Relaxed point defects in ZrSn2O6 (P-31m)

Each is one defect in a periodic cell, named by the atoms that it adds and removes. Nearby atoms may have rearranged, and its site needn't be the most stable one. Unless it was free, the lattice is the bulk crystal's, which may come from another functional.

One interstitial Al atom (AlO48Sn16Zr8, charge +3), loosely relaxed in r2SCAN:
73
Lattice="10.5332 0 0 5.2666 9.122 0 2.6333 -4.561 9.158" pbc="T T T"
Zr 5.36 0.001 0.034
Zr 13.19 4.665 0.035
Zr 7.872 4.545 0.068
Al 2.618 1.541 0.256
O 1.779 0.11 1.013
O 4.28 1.486 1.036
O 12.386 2.987 1.056
O 14.924 7.544 1.145
O 7.072 0.038 1.168
O 9.673 1.508 1.168
O 6.933 3.03 1.161
O 9.699 4.504 1.154
O 4.379 4.564 1.195
O 12.238 6.103 1.155
O 7.066 6.16 1.173
O 9.684 7.623 1.186
Sn 5.115 2.948 2.227
Sn 10.694 2.962 2.217
Sn 13.166 7.607 2.203
Sn 7.902 7.793 2.217
Sn 7.912 1.6 2.26
Sn 10.463 6.035 2.282
Sn 5.352 6.069 2.269
O 11.422 -1.454 3.343
O 6.105 1.508 3.328
O 8.855 3.057 3.329
O 6.1 4.493 3.345
O 11.471 4.538 3.337
O 14.111 6.174 3.35
O 6.185 -1.602 3.369
O 3.609 0.004 3.447
O 8.67 0.01 3.376
O 8.73 6.145 3.357
O 11.339 1.456 3.471
O 14.015 3.112 3.468
Sn 13.146 1.51 4.278
Zr 5.47 -0.091 4.52
Zr 7.872 4.544 4.455
Zr 13.232 4.781 4.515
Zr 10.312 -0.096 4.572
O 9.699 4.49 5.646
O 4.383 -1.489 5.712
O 12.357 0.147 5.74
O 4.224 1.509 5.702
O 7.006 2.979 5.677
O 14.94 4.613 5.732
O 12.336 6.162 5.748
O 9.598 -1.551 5.815
O 7.043 -0.07 5.848
O 9.644 1.491 5.789
O 12.369 2.934 5.757
O 7.073 6.101 5.777
Sn 5.254 -3.067 6.58
Sn 15.795 3.056 6.734
Sn 10.52 3.037 6.848
Sn 10.572 -3.024 6.871
Sn 13.205 -1.515 6.855
Sn 7.891 1.523 6.867
Sn 7.888 -1.541 7.037
Sn 13.155 1.524 7.216
O 11.454 -1.473 7.924
O 6.085 1.535 7.877
O 8.765 3.045 7.917
O 16.671 4.54 7.91
O 3.704 -3.029 8.012
O 8.835 -3.048 7.995
O 14.057 -0.053 8.009
O 8.722 0.02 8.039
O 14.129 3.076 7.983
O 11.343 4.675 7.964
O 6.048 -1.709 8.062
O 11.356 1.597 8.056
Zr 18.359 4.488 9.135

One interstitial Al atom (AlO48Sn16Zr8, charge +1), loosely relaxed in r2SCAN:
73
Lattice="10.5332 0 0 5.2666 9.122 0 2.6333 -4.561 9.158" pbc="T T T"
Zr 15.71 9.08 0.019
O 1.864 0.159 1.137
O 4.179 1.529 1.081
O 12.363 2.883 1.147
O 7.017 3.013 1.117
O 4.388 4.612 1.147
O 9.661 1.506 1.226
O 9.7 4.535 1.185
O 7.062 6.113 1.212
O 12.304 6.13 1.243
O 9.663 7.592 1.221
O 14.888 7.613 1.24
O 7.03 -0.046 1.252
Sn 5.241 3.049 2.125
Sn 10.532 6.065 2.245
Sn 7.892 1.521 2.276
Sn 10.533 3.024 2.307
Sn 5.293 6.103 2.277
Sn 7.927 7.618 2.314
Sn 13.169 7.603 2.431
Sn 2.613 1.526 2.582
O 6.09 1.579 3.278
O 8.746 3.027 3.34
O 6.074 4.525 3.321
O 11.439 -1.481 3.365
O 3.533 -0.013 3.421
O 14.147 3.043 3.393
O 11.444 4.559 3.397
O 14.119 6.087 3.403
O 6.11 -1.574 3.503
O 8.722 0.036 3.47
O 11.375 1.572 3.499
O 8.82 6.069 3.456
Zr 5.31 0.173 4.642
Zr 7.749 4.449 4.579
Zr 13.333 4.54 4.633
Zr 10.498 -0.021 4.707
Sn 10.51 6.078 5.435
O 9.364 4.209 5.716
O 12.701 6.062 5.731
O 4.278 -1.132 5.75
O 12.263 -0.031 5.837
O 4.318 1.636 5.766
O 6.944 2.897 5.759
O 12.277 3.102 5.841
O 15.064 4.576 5.793
O 7.075 6.083 5.839
O 9.651 -1.485 5.879
O 7.016 -0.041 5.867
O 9.699 1.5 5.872
Sn 10.56 -2.989 6.907
Sn 7.947 1.499 6.905
Sn 13.111 1.504 6.873
Sn 15.801 3.042 6.911
Sn 7.816 -1.577 7.018
Sn 13.276 -1.568 6.972
Sn 10.525 3.159 6.97
O 11.49 -1.534 8.034
O 8.739 -0.033 8.049
O 14.016 0.047 8.047
O 6.16 1.543 8
O 11.407 1.597 8.029
O 14.051 3.003 7.999
O 16.656 4.568 8.008
O 3.622 -3.071 8.116
O 8.823 -3.056 8.063
O 6.054 -1.582 8.119
O 8.762 3.007 8.065
O 11.393 4.664 8.109
Al 5.273 -3.045 8.925
Zr 10.554 0.012 9.142
Zr 15.79 0.118 9.155
Zr 13.255 4.484 9.154

One interstitial Na atom (NaO48Sn16Zr8, charge -1), loosely relaxed in r2SCAN:
73
Lattice="10.5332 0 0 5.2666 9.122 0 2.6333 -4.561 9.158" pbc="T T T"
Zr 5.318 0.022 0.011
Zr 10.532 0.083 0.026
Zr 7.922 4.528 0.03
Zr 13.156 4.571 0.012
Na 7.92 7.626 0.366
O 7.097 0.014 1.142
O 4.398 1.583 1.132
O 4.397 4.577 1.148
O 9.719 4.561 1.145
O 14.91 7.621 1.129
O 1.628 0.177 1.161
O 9.652 1.607 1.157
O 7.012 3.016 1.153
O 12.297 3.059 1.173
O 7.012 5.899 1.166
O 12.294 6.098 1.163
O 9.87 7.685 1.172
Sn 7.915 1.539 2.227
Sn 5.312 6.114 2.209
Sn 2.646 1.511 2.253
Sn 5.258 3.07 2.266
Sn 10.572 3.076 2.301
Sn 10.524 6.129 2.253
Sn 13.178 7.6 2.265
O 14.043 3.097 3.339
O 14.047 6.075 3.323
O 6.184 -1.507 3.405
O 8.686 0.035 3.375
O 6.231 1.631 3.384
O 11.421 1.555 3.409
O 8.824 2.964 3.389
O 6.13 4.575 3.385
O 11.462 4.591 3.359
Sn 2.657 -1.498 3.456
O 11.004 -1.494 3.48
O 3.77 0.386 3.502
O 8.969 5.723 3.482
Zr 13.207 4.601 4.513
Zr 5.426 0.111 4.586
Zr 10.406 0.069 4.562
Zr 7.886 4.425 4.558
O 7.059 6.152 5.643
O 4.369 -1.496 5.674
O 12.317 -0.001 5.686
O 12.315 3.03 5.702
O 14.971 4.57 5.721
O 9.607 -1.487 5.779
O 7.104 0.052 5.838
O 4.453 1.57 5.816
O 9.585 1.567 5.788
O 7.042 2.989 5.836
O 9.67 4.558 5.764
O 12.296 6.11 5.762
Sn 10.567 3.056 6.743
Sn 5.269 -3.026 6.816
Sn 10.548 -3.007 6.774
Sn 13.193 1.541 6.82
Sn 7.904 -1.516 6.907
Sn 13.182 -1.494 6.862
Sn 15.815 3.08 6.904
Sn 7.92 1.541 7.009
O 3.529 -2.995 7.909
O 8.835 -3.015 7.94
O 6.119 -1.515 7.937
O 11.436 -1.536 7.908
O 14.033 0.027 7.939
O 11.425 1.567 7.932
O 14.051 3.059 7.931
O 11.402 4.553 7.946
O 16.684 4.635 7.91
O 8.779 -0.013 8.009
O 6.153 1.571 8.038
O 8.864 3.067 8.014

One interstitial Na atom (NaO120Sn40Zr20, charge +1), loosely relaxed in r2SCAN:
181
Lattice="-5.2666 9.122 9.158 -5.2666 -9.122 9.158 10.5332 9.122 4.579" pbc="T T T"
O -1.741 -3 3.379
O -1.768 0.003 3.382
O -1.744 3.037 3.391
O 0.834 1.565 3.493
O 3.581 3.063 3.49
Zr -2.612 -4.505 4.55
Zr -0.042 -0.029 4.612
Zr -2.635 4.557 4.584
Zr 2.637 4.614 4.609
Zr 10.486 9.1 4.574
O -0.9 -1.544 5.78
O 1.755 0.007 5.761
O -0.893 1.527 5.781
O 1.759 3.048 5.764
O -0.863 4.566 5.767
O 4.404 4.576 5.777
O 1.753 6.121 5.776
O 7.021 6.1 5.76
O 4.389 7.601 5.766
O 7.045 9.139 5.753
Sn -2.642 -1.51 6.885
Sn -2.634 1.527 6.887
Sn 2.633 1.528 6.861
Sn 0.002 3.046 6.863
Sn 5.272 3.046 6.872
Sn 0 6.084 6.868
Sn 5.272 6.092 6.871
Sn 2.652 7.615 6.883
Sn 7.892 7.616 6.851
Sn 7.908 10.655 6.865
O -4.339 -7.636 7.868
O -4.385 -4.582 7.967
O -1.746 -3.027 7.983
O -4.386 -1.54 7.982
O 0.888 -1.528 7.962
O -1.764 0 7.982
O -4.385 1.534 7.981
O 0.888 1.538 7.968
O -1.744 3.043 7.977
O 3.521 3.032 7.97
O -4.393 4.571 7.977
O 0.873 4.569 7.966
O 6.143 4.576 7.964
O -1.74 6.115 7.978
O 3.522 6.101 7.978
O -4.365 7.617 7.968
O 0.892 7.595 7.981
O 6.156 7.602 7.971
O 3.499 9.137 7.984
O 6.159 10.654 7.971
Zr -2.63 -4.506 9.158
Zr -5.269 0.002 9.163
Zr 0.013 0.004 9.153
Zr -2.624 4.57 9.158
Zr 2.636 4.566 9.156
Zr 0.058 9.095 9.162
Zr 5.277 9.132 9.163
O -0.871 -4.581 10.347
O -3.51 -3.027 10.335
O -0.87 -1.538 10.333
O -3.493 0.001 10.333
O 1.776 -0.001 10.344
O -0.87 1.535 10.337
O 4.378 1.523 10.331
O -3.51 3.043 10.338
O 1.753 3.039 10.341
O -0.86 4.572 10.344
O 4.401 4.561 10.345
O -3.514 6.113 10.338
O 1.75 6.101 10.343
O 4.393 7.594 10.347
O 1.778 9.123 10.345
O 1.751 12.143 10.342
O 4.402 13.69 10.349
O -3.451 -6.102 10.447
O 7.022 6.1 10.353
O -0.889 7.615 10.351
O 7.036 9.129 10.356
O -3.517 9.183 10.447
O -0.915 10.606 10.446
O 4.391 10.658 10.351
O 7.019 12.155 10.353
Sn -5.263 -3.045 11.446
Sn 0.009 -3.047 11.445
Sn -2.613 -1.508 11.43
Sn 2.629 -1.527 11.445
Sn -2.622 1.527 11.429
Sn 2.633 1.527 11.439
Sn -5.259 3.045 11.446
Sn 0.007 3.05 11.446
Sn 5.266 3.033 11.436
Sn -5.256 6.084 11.443
Sn 5.269 6.074 11.446
Sn -5.256 -6.073 11.458
Sn 0.002 6.088 11.451
Sn -2.637 7.608 11.458
Sn 2.648 7.595 11.451
Sn 2.645 10.649 11.456
Sn 0.012 12.153 11.45
Sn 5.271 12.172 11.455
Sn 5.276 15.21 11.453
Sn -2.628 10.645 11.766
O -1.743 -3.021 12.54
O -4.355 -1.543 12.538
O 0.884 -1.529 12.548
O -1.759 0.007 12.541
O -4.363 1.529 12.534
O 0.889 1.535 12.545
O -1.744 3.033 12.543
O -4.394 4.564 12.546
O -1.748 6.094 12.548
O 0.897 7.593 12.55
O 0.876 13.682 12.546
O -4.387 -4.548 12.558
O -7.003 -3.036 12.56
O -7.01 0.007 12.555
O 3.5 0.002 12.55
O -7.013 3.048 12.551
O 3.53 3.021 12.552
O 0.876 4.568 12.55
O 3.527 6.087 12.554
O -4.392 7.593 12.559
O 3.502 9.121 12.552
O 0.9 10.648 12.562
O 3.523 12.16 12.556
O 3.526 15.223 12.555
O -1.761 9.063 12.651
Zr -5.215 -0.023 13.705
Zr 0.001 0.008 13.731
Zr -2.626 4.557 13.732
Zr 2.639 4.563 13.738
Zr 2.637 13.686 13.739
Zr 0.058 9.115 13.77
O -6.089 1.568 14.824
O -6.13 -1.527 14.913
O -3.488 0.004 14.934
O -0.883 1.531 14.924
O 4.41 1.535 14.924
O -3.513 3.038 14.928
O 1.757 3.034 14.92
O -6.131 4.575 14.919
O -0.861 4.557 14.92
O 4.422 4.556 14.917
O -3.52 6.088 14.915
O 1.764 6.091 14.929
O -0.87 7.587 14.927
O 4.391 7.592 14.934
O 1.796 9.117 14.939
O -0.874 10.644 14.93
O 4.388 10.658 14.925
O 1.755 12.154 14.927
O 4.404 13.691 14.926
O 4.386 16.718 14.912
Sn -7.894 1.523 15.706
Sn -7.885 -1.514 16.015
Sn -2.631 1.533 16.032
Sn -5.267 3.049 16.023
Sn 0.006 3.037 16.024
Sn -5.259 6.078 16.034
Sn 0.006 6.074 16.023
Sn -2.634 7.597 16.001
Sn 2.645 10.651 16.036
Sn 2.646 7.596 16.051
O -7.004 0.06 17.026
O -7.072 3.022 17.029
O -4.399 1.535 17.131
O -1.744 3.035 17.132
O -4.408 4.557 17.138
O 0.87 4.557 17.13
O -1.753 6.091 17.122
O 0.88 7.585 17.123
O -1.785 9.117 17.115
O 0.885 10.642 17.126
Na -7.893 1.52 18.315
Zr -2.621 4.564 18.316
Zr -0.047 9.105 18.28
O 1.772 9.062 19.402
O 1.7 12.186 19.402
O -3.515 6.087 19.498
O 1.757 6.093 19.508
O -0.885 7.591 19.506

One interstitial Mg atom (MgO48Sn16Zr8, charge +2), loosely relaxed in r2SCAN:
73
Lattice="10.5332 0 0 5.2666 9.122 0 2.6333 -4.561 9.158" pbc="T T T"
Zr 5.23 9.039 0.007
Zr 5.345 -0.004 0.06
Zr 7.884 4.521 0.088
Zr 13.197 4.606 0.065
Mg 2.622 1.514 0.349
O 1.698 -0.043 1.085
O 4.437 1.458 1.108
O 12.337 3.103 1.13
O 7.09 0.018 1.184
O 9.681 1.497 1.195
O 6.972 3.02 1.2
O 4.403 4.538 1.221
O 9.686 4.499 1.189
O 7.071 6.103 1.209
O 12.241 6.087 1.17
O 14.928 7.51 1.158
O 9.683 7.592 1.207
Sn 13.176 7.582 2.202
Sn 7.924 1.568 2.283
Sn 5.155 2.935 2.275
Sn 10.681 2.96 2.26
Sn 5.349 6.046 2.29
Sn 10.481 6.023 2.3
Sn 7.905 7.737 2.257
O 6.2 -1.61 3.382
O 11.424 -1.51 3.401
O 8.695 -0.025 3.385
O 6.147 1.493 3.391
O 8.861 3.028 3.367
O 6.109 4.479 3.382
O 11.45 4.54 3.4
O 8.748 6.124 3.387
O 14.104 6.146 3.369
O 3.617 -0.024 3.466
O 11.349 1.436 3.491
O 14.025 3.095 3.487
Sn 13.162 1.489 4.291
Zr 5.482 -0.119 4.547
Zr 7.888 4.529 4.497
Zr 13.224 4.762 4.543
Zr 10.326 -0.124 4.585
O 4.401 -1.522 5.733
O 12.368 0.122 5.75
O 4.238 1.486 5.715
O 7.018 2.974 5.701
O 9.703 4.486 5.68
O 9.609 -1.576 5.827
O 7.077 -0.076 5.84
O 9.653 1.469 5.799
O 12.381 2.899 5.759
O 14.939 4.585 5.751
O 7.061 6.084 5.774
O 12.332 6.147 5.769
Sn 5.266 -3.086 6.667
Sn 15.804 3.034 6.765
Sn 10.577 -3.054 6.891
Sn 13.21 -1.542 6.862
Sn 7.898 1.508 6.888
Sn 10.533 3.012 6.853
Sn 7.902 -1.553 7.045
Sn 13.17 1.506 7.233
O 11.457 -1.494 7.931
O 6.098 1.516 7.887
O 8.781 3.018 7.928
O 16.673 4.517 7.928
O 11.395 4.592 7.94
O 3.641 -3.054 7.991
O 8.846 -3.063 8.005
O 6.09 -1.671 8.045
O 14.061 -0.076 8.013
O 8.741 0.004 8.049
O 14.144 3.048 8.003
O 11.366 1.563 8.062

One interstitial Mg atom (MgO48Sn16Zr8), loosely relaxed in r2SCAN:
73
Lattice="10.5332 0 0 5.2666 9.122 0 2.6333 -4.561 9.158" pbc="T T T"
Zr 5.341 0.045 0.016
Zr 10.491 0.09 0.04
Zr 7.915 4.499 0.042
Zr 13.158 4.574 0.043
Mg 7.908 7.633 0.343
O 1.703 0.053 1.126
O 4.405 1.581 1.133
O 9.703 4.547 1.149
O 7.062 6.033 1.12
O 14.896 7.632 1.137
O 9.711 7.668 1.124
O 7.071 0.013 1.168
O 9.658 1.595 1.181
O 7.011 3.032 1.179
O 12.299 3.022 1.176
O 4.418 4.601 1.154
O 12.252 6.109 1.168
Sn 2.645 1.462 2.245
Sn 5.343 6.142 2.201
Sn 10.47 6.147 2.241
Sn 7.911 1.54 2.253
Sn 5.238 3.077 2.282
Sn 10.585 3.084 2.317
Sn 13.162 7.584 2.281
O 14.023 3.089 3.335
O 14.055 6.073 3.324
O 6.14 -1.501 3.385
O 8.66 0.023 3.392
O 11.424 1.521 3.388
O 6.235 1.663 3.413
O 8.841 2.951 3.412
O 6.144 4.598 3.362
O 11.451 4.61 3.362
O 11.002 -1.481 3.48
O 3.799 0.386 3.495
O 8.928 5.711 3.464
Sn 2.667 -1.494 3.707
Zr 13.208 4.604 4.502
Zr 5.435 0.132 4.602
Zr 10.382 0.06 4.561
Zr 7.876 4.41 4.554
O 4.349 -1.492 5.706
O 12.297 0.004 5.743
O 12.325 3.02 5.699
O 14.979 4.56 5.724
O 7.066 6.162 5.671
O 9.596 -1.492 5.789
O 4.443 1.563 5.842
O 9.569 1.555 5.8
O 9.656 4.577 5.772
O 12.281 6.09 5.796
O 7.103 0.06 5.863
O 7.062 2.996 5.881
Sn 10.566 3.056 6.679
Sn 10.542 -3.011 6.768
Sn 5.259 -3.032 6.852
Sn 7.89 -1.517 6.917
Sn 13.178 -1.487 6.933
Sn 13.185 1.55 6.858
Sn 15.816 3.072 6.918
Sn 7.926 1.542 7.052
O 3.522 -3.004 7.95
O 8.826 -3.021 7.949
O 11.414 -1.541 7.937
O 16.681 4.637 7.927
O 6.11 -1.519 7.961
O 8.78 -0.022 8.033
O 14.022 0.042 7.985
O 11.392 1.63 7.989
O 14.05 3.072 7.952
O 11.357 4.493 8.005
O 6.154 1.574 8.068
O 8.93 3.06 8.073

One interstitial S atom (O48SSn16Zr8, charge -2), loosely relaxed in r2SCAN:
73
Lattice="10.5332 0 0 5.2666 9.122 0 2.6333 -4.561 9.158" pbc="T T T"
Zr 10.526 -0.015 0.158
S 2.52 0.088 0.575
O 14.762 7.428 1.027
O 9.601 1.663 1.108
O 7.004 0.038 1.151
O 4.542 1.639 1.23
O 7.071 3.104 1.159
O 12.298 3.12 1.206
O 4.42 4.583 1.161
O 9.669 4.602 1.173
O 7.014 6.11 1.193
O 12.285 6.063 1.171
O 9.773 7.552 1.223
O 11.114 -0.192 2.149
Sn 7.894 1.551 2.241
Sn 13.12 7.619 2.225
Sn 5.338 3.11 2.28
Sn 10.528 3.092 2.278
Sn 5.251 6.12 2.266
Sn 10.557 6.085 2.31
Sn 2.684 1.63 2.373
Sn 7.874 7.622 2.378
O 6.159 -1.49 3.389
O 8.711 0.008 3.351
O 6.194 1.575 3.404
O 8.768 3.064 3.369
O 14.127 3.119 3.403
O 6.135 4.582 3.383
O 11.417 4.602 3.405
O 8.813 6.105 3.403
O 14.039 6.131 3.362
O 3.502 0.047 3.468
O 11.49 1.785 3.514
O 16.808 7.219 3.682
Zr 10.634 -0.048 4.258
Zr 5.309 0.052 4.568
Zr 7.864 4.597 4.573
Zr 13.196 4.621 4.592
O 12.296 6.209 5.647
O 4.39 -1.487 5.724
O 9.686 -1.513 5.719
O 7.053 0.032 5.746
O 12.322 0.003 5.704
O 9.653 1.513 5.653
O 12.359 3.001 5.654
O 9.665 4.592 5.671
O 4.426 1.569 5.755
O 7.003 3.066 5.753
O 14.95 4.59 5.773
O 7.059 6.037 5.857
Sn 10.548 3.026 6.681
Sn 5.272 -3.008 6.779
Sn 7.945 -1.486 6.819
Sn 13.186 1.532 6.816
Sn 7.937 1.552 6.814
Sn 10.539 -3.003 6.885
Sn 13.175 -1.495 6.855
Sn 15.811 3.077 6.913
O 11.622 4.559 7.536
O 3.55 -2.983 7.942
O 6.176 -1.529 7.931
O 11.421 -1.464 7.95
O 8.786 0.038 7.948
O 14.05 0.028 7.943
O 6.169 1.514 7.916
O 11.427 1.584 7.909
O 8.822 3.053 7.893
O 8.779 -2.993 7.951
O 14.045 3.036 7.962
O 16.655 4.59 8.019
Zr 5.299 0.015 9.133
Zr 10.55 0.072 9.123
Zr 7.779 -4.545 9.156

One interstitial S atom (O48SSn16Zr8), loosely relaxed in r2SCAN:
73
Lattice="10.5332 0 0 5.2666 9.122 0 2.6333 -4.561 9.158" pbc="T T T"
Zr 7.926 4.522 0.002
Zr 2.671 4.559 0.009
Zr 5.405 0.012 0.057
S 2.296 -0.02 0.487
O 9.517 1.648 1.117
O 7.1 -0.008 1.22
O 7.037 3.04 1.207
O 12.334 3.043 1.236
O 4.426 4.563 1.2
O 9.705 4.554 1.188
O 7.06 6.033 1.205
O 12.363 6.075 1.204
O 14.906 7.539 1.156
O 9.821 7.556 1.22
O 4.492 1.543 1.27
O 11.545 0.338 1.664
Sn 7.908 1.539 2.337
Sn 10.547 3.008 2.277
Sn 5.318 3.07 2.316
Sn 10.627 6.038 2.297
Sn 5.305 6.087 2.287
Sn 8.014 7.51 2.309
Sn 13.215 7.591 2.329
Sn 2.678 1.593 2.423
O 11.514 -1.583 3.403
O 6.205 -1.54 3.424
O 3.49 -0.015 3.398
O 8.842 0.012 3.372
O 6.182 1.531 3.438
O 8.808 3.042 3.421
O 11.438 4.542 3.403
O 6.173 4.577 3.411
O 8.879 6.055 3.419
O 14.098 6.092 3.421
O 14.13 3.07 3.457
O 11.473 1.719 3.606
Zr 10.604 0.015 4.54
Zr 5.292 -0.016 4.586
Zr 7.919 4.549 4.59
Zr 13.165 4.57 4.604
O 9.654 -1.513 5.734
O 9.65 1.479 5.745
O 7.015 3.018 5.738
O 14.943 4.561 5.743
O 7.039 6.094 5.746
O 4.4 -1.528 5.759
O 7.04 -0.033 5.76
O 12.329 0.025 5.765
O 4.376 1.509 5.758
O 12.322 3.053 5.819
O 9.703 4.553 5.779
O 12.287 6.084 5.793
Sn 10.539 -3.025 6.803
Sn 7.894 1.485 6.848
Sn 10.521 2.987 6.826
Sn 15.801 3.028 6.823
Sn 5.262 -3.039 6.87
Sn 7.919 -1.532 6.881
Sn 13.173 -1.498 6.85
Sn 13.183 1.53 6.916
O 3.478 -3.005 7.929
O 11.412 -1.521 7.922
O 6.142 1.513 7.941
O 8.734 2.993 7.891
O 16.591 4.571 7.935
O 8.818 -3.034 7.966
O 6.166 -1.564 7.987
O 8.774 -0.018 7.977
O 14.051 -0.002 7.988
O 11.417 1.531 7.983
O 14.098 3.032 7.99
O 11.486 4.499 7.955
Zr 18.291 4.572 9.12

One interstitial S atom (O48SSn16Zr8, charge +2), loosely relaxed in r2SCAN:
73
Lattice="10.5332 0 0 5.2666 9.122 0 2.6333 -4.561 9.158" pbc="T T T"
Zr 2.678 4.605 0.019
Zr 5.358 0.016 0.075
Zr 15.718 8.995 0.13
O 7.04 2.99 1.146
O 4.377 1.515 1.156
O 9.68 1.511 1.247
O 9.675 4.51 1.18
O 4.438 4.623 1.226
O 12.334 6.18 1.23
O 9.609 7.635 1.202
O 7.001 -0.062 1.312
O 1.709 -0.043 1.263
O 12.259 3.107 1.271
O 7.088 6.071 1.31
O 14.873 7.571 1.31
Sn 10.528 6.082 2.053
Sn 2.604 1.52 2.245
Sn 5.274 3.044 2.175
Sn 7.924 1.508 2.291
Sn 10.524 3.053 2.378
Sn 5.292 6.09 2.35
Sn 7.921 7.61 2.406
Sn 13.153 7.572 2.49
O 3.513 0.06 3.396
O 6.162 1.599 3.365
O 8.746 3.033 3.4
O 14.1 2.978 3.362
O 6.082 4.515 3.404
O 6.042 -1.641 3.537
O 11.445 -1.556 3.485
O 8.75 0.007 3.464
O 11.437 1.567 3.454
O 11.343 4.707 3.509
O 14.085 6.049 3.472
O 8.944 6.079 3.516
Zr 10.551 0.017 4.642
Zr 5.239 0.266 4.615
Zr 7.709 4.411 4.618
Zr 13.383 4.43 4.615
Sn 10.538 6.083 5.068
O 4.36 -1.378 5.691
O 7.02 0.016 5.728
O 9.554 4.455 5.674
O 12.426 6.023 5.696
O 9.649 -1.527 5.801
O 12.309 -0.01 5.805
O 9.623 1.533 5.778
O 4.343 1.627 5.831
O 6.95 2.979 5.819
O 12.271 3.077 5.828
O 15.014 4.565 5.825
O 7.066 6.063 5.827
Sn 10.558 -2.986 6.926
Sn 7.862 -1.543 6.853
Sn 13.241 -1.541 6.884
Sn 7.883 1.476 6.921
Sn 13.119 1.512 6.924
Sn 10.475 3.051 6.858
Sn 15.783 3.073 7.018
O 3.53 -3.2 8.034
S 5.209 -3.14 8.02
O 8.754 -3.056 7.972
O 11.498 -1.528 8.007
O 6.34 -1.123 8.045
O 8.832 -0.012 7.958
O 14.045 -0.009 7.988
O 11.386 1.567 8.005
O 8.751 3.013 7.992
O 14 3.024 8.039
O 6.174 1.625 8.056
O 11.226 4.499 8.127
O 16.627 4.61 8.068
Zr 10.508 0.006 9.145

One interstitial S atom (O48SSn16Zr8, charge +4), loosely relaxed in r2SCAN:
73
Lattice="10.5332 0 0 5.2666 9.122 0 2.6333 -4.561 9.158" pbc="T T T"
Zr 5.449 0.038 0.094
Zr 13.155 4.682 0.088
Zr 15.694 8.993 0.149
O 9.661 4.494 1.122
O 9.575 7.686 1.134
O 4.415 1.492 1.214
O 9.705 1.518 1.241
O 7.05 2.981 1.154
O 4.41 4.559 1.168
O 12.335 6.18 1.185
O 7.063 -0.057 1.304
O 1.693 -0.03 1.279
O 12.289 3.146 1.314
O 7.063 6.063 1.263
O 14.861 7.558 1.275
Sn 10.483 6.104 1.936
Sn 5.294 3.031 2.208
Sn 2.605 1.521 2.337
Sn 7.954 1.52 2.317
Sn 5.29 6.068 2.316
Sn 10.523 3.073 2.375
Sn 7.894 7.606 2.379
Sn 13.162 7.576 2.51
O 6.032 -1.633 3.447
O 3.502 0.027 3.419
O 6.19 1.576 3.392
O 8.76 3.049 3.414
O 14.125 2.978 3.399
O 6.084 4.52 3.396
O 11.334 4.735 3.429
O 14.083 6.024 3.429
O 8.929 6.08 3.431
O 11.425 -1.569 3.467
O 8.749 0.009 3.488
O 11.43 1.599 3.481
Zr 5.208 0.27 4.627
Zr 7.706 4.398 4.632
Zr 13.401 4.441 4.634
Zr 10.559 0.012 4.652
Sn 10.525 6.08 4.869
O 4.413 -1.429 5.675
O 9.568 4.533 5.677
O 12.357 6.021 5.653
O 9.652 -1.537 5.793
O 12.326 0.01 5.807
O 9.644 1.543 5.816
O 4.317 1.634 5.833
O 6.961 2.944 5.828
O 15.033 4.568 5.828
O 6.941 -0.053 5.85
O 12.264 3.14 5.88
O 7.123 6.05 5.862
Sn 7.843 -1.612 6.805
Sn 13.287 -1.513 6.849
Sn 10.596 -2.978 6.914
Sn 7.922 1.455 6.92
Sn 13.085 1.539 6.942
Sn 10.468 3.142 6.865
Sn 15.794 3.05 7.013
O 3.812 -3.092 7.983
O 8.765 -3.042 7.954
O 5.935 -1.754 7.985
O 11.535 -1.521 7.99
O 8.692 -0.113 7.994
O 14.08 0.01 7.983
O 6.175 1.53 8.033
O 11.348 1.623 8.019
O 8.758 3.056 7.992
O 11.289 4.881 7.984
O 14.021 3.025 8.056
O 16.646 4.594 8.059
S 5.247 -3.032 8.599
Zr 10.489 -0.023 9.124

One interstitial S atom (O48SSn16Zr8, charge +6), loosely relaxed in r2SCAN:
73
Lattice="10.5332 0 0 5.2666 9.122 0 2.6333 -4.561 9.158" pbc="T T T"
Zr 2.705 4.515 0.082
Zr 7.778 4.669 0.08
O 7.006 -0.017 1.008
O 9.658 1.513 1.025
O 12.276 3.13 1.007
O 4.095 1.129 1.121
O 6.825 3.01 1.118
O 7.017 6.062 1.131
O 12.096 6.112 1.105
O 14.91 7.579 1.137
O 9.398 7.882 1.138
O 1.955 -0.083 1.205
O 9.616 4.546 1.166
O 4.423 4.604 1.237
S 3.329 -0.062 1.548
Sn 7.85 1.542 2.024
Sn 10.659 2.974 2.11
Sn 13.081 7.556 2.083
Sn 10.41 6.006 2.302
Sn 5.415 6.182 2.256
Sn 5.216 3.146 2.381
O 3.442 -0.026 3.136
O 8.512 0.004 3.238
O 6.036 1.496 3.239
O 8.83 2.9 3.227
O 6.015 -1.519 3.254
O 11.262 1.445 3.341
O 14.072 6.205 3.29
O 13.998 3.18 3.38
O 11.399 4.525 3.364
O 6.178 4.612 3.447
O 8.733 6.002 3.45
O 11.303 -1.439 3.503
Sn 13.031 1.671 4.159
Sn 2.542 -1.633 4.362
Zr 10.08 0.049 4.484
Zr 8.017 4.233 4.457
Zr 13.156 4.879 4.459
Zr 5.595 -0.002 4.557
O 12.398 0.09 5.44
O 4.197 1.477 5.517
O 4.197 -1.466 5.671
O 9.578 -1.511 5.722
O 7.16 0.045 5.71
O 6.995 2.921 5.652
O 12.361 2.892 5.669
O 9.699 4.53 5.695
O 14.897 4.618 5.699
O 12.246 6.26 5.667
O 9.573 1.571 5.753
O 7.164 6.22 5.809
Sn 10.564 -2.986 6.723
Sn 15.778 3.043 6.662
Sn 5.279 -3.064 6.77
Sn 10.546 3.024 6.811
Sn 7.89 -1.471 6.917
Sn 13.153 1.429 7.048
Sn 7.877 1.567 6.976
Sn 13.224 -1.657 7.415
O 6.038 1.567 7.831
O 11.529 4.534 7.775
O 16.68 4.57 7.806
O 8.842 -2.972 7.901
O 6.104 -1.54 7.876
O 11.342 -1.506 7.919
O 11.395 1.538 7.94
O 14.112 2.983 7.867
O 3.682 -3.209 8.044
O 8.691 0.027 7.989
O 14.072 -0.004 8.002
O 8.822 3.066 7.951
Zr 13.368 4.576 8.804
Zr 18.298 4.454 9.058
